Relaxed crystal structures

InTa2S4 (Imm2), relaxed in r2SCAN+rVV10:
{"group": "Imm2", "cell": {"a": 3.335, "b": 15.804, "c": 5.766}, "sites": [["In", "2a", 0, 0, 0], ["Ta", "4d", 0, 0.2505, 0.028], ["S", "4d", 0, 0.1516, 0.6941], ["S", "4d", 0, 0.3478, 0.695]]}
